Relaxed structures: Fm-3m RbI(100) on P43212 ZnP2(001)

1 cell of RbI(100) on 1 of ZnP2(001), with [01-1] along [100]; the film is strained by −2.6% and −2.6% in the plane and +0.4% along its normal. The learned potential PET-MAD placed the film on the substrate, for up to three pairs of terminations. DFT then relaxed up to 6 Å on each side of the interface, with the rest of the substrate held and the rest of the film rigid, and the same atoms of each slab alone.

The interface (5 I, 16 P, 5 Rb and 8 Zn atoms), relaxed in r2SCAN+rVV10:
34
Lattice="5.0366 0 0 0 5.0366 0 0 0 48" pbc="T T F"
P 3.63 1.012 6.933
Zn 2.032 4.403 7.341
P 0.034 0.035 8.328
P 2.632 2.392 8.283
P 0.971 1.59 9.526
Zn 4.339 3.268 9.673
Zn 1.743 0.681 11.525
P 3.431 4.037 11.679
P 2.56 2.422 12.908
P 4.995 4.94 12.873
P 4.124 1.519 14.102
Zn 0.775 3.2 14.256
Zn 3.2 0.775 16.117
P 1.519 4.124 16.271
P 2.422 2.56 17.465
P 4.94 4.995 17.5
P 4.04 3.427 18.7
Zn 0.684 1.741 18.846
Zn 3.278 4.341 20.712
P 1.59 0.985 20.86
P 0.033 0.062 22.059
P 2.437 2.617 22.105
Zn 4.349 1.942 23.267
P 0.99 3.6 23.363
I 3.999 1.416 26.176
Rb 1.512 3.961 26.525
Rb 4.013 1.452 29.995
I 1.494 3.97 30.115
I 4.02 1.452 33.722
Rb 1.502 3.97 33.722
Rb 4.031 1.462 37.398
I 1.499 3.973 37.391
I 4.02 1.455 41.069
Rb 1.503 3.974 41.051

The strained slab of Fm-3m RbI(100) alone (5 I and 5 Rb atoms), relaxed in r2SCAN+rVV10:
10
Lattice="5.0366 0 0 0 5.0366 0 0 0 28" pbc="T T F"
I 4.04 1.451 6.652
Rb 1.524 3.966 6.683
Rb 4.032 1.445 10.33
I 1.513 3.965 10.339
I 4.03 1.452 14.002
Rb 1.512 3.97 14.002
Rb 4.041 1.462 17.678
I 1.509 3.973 17.67
I 4.03 1.456 21.348
Rb 1.513 3.974 21.331
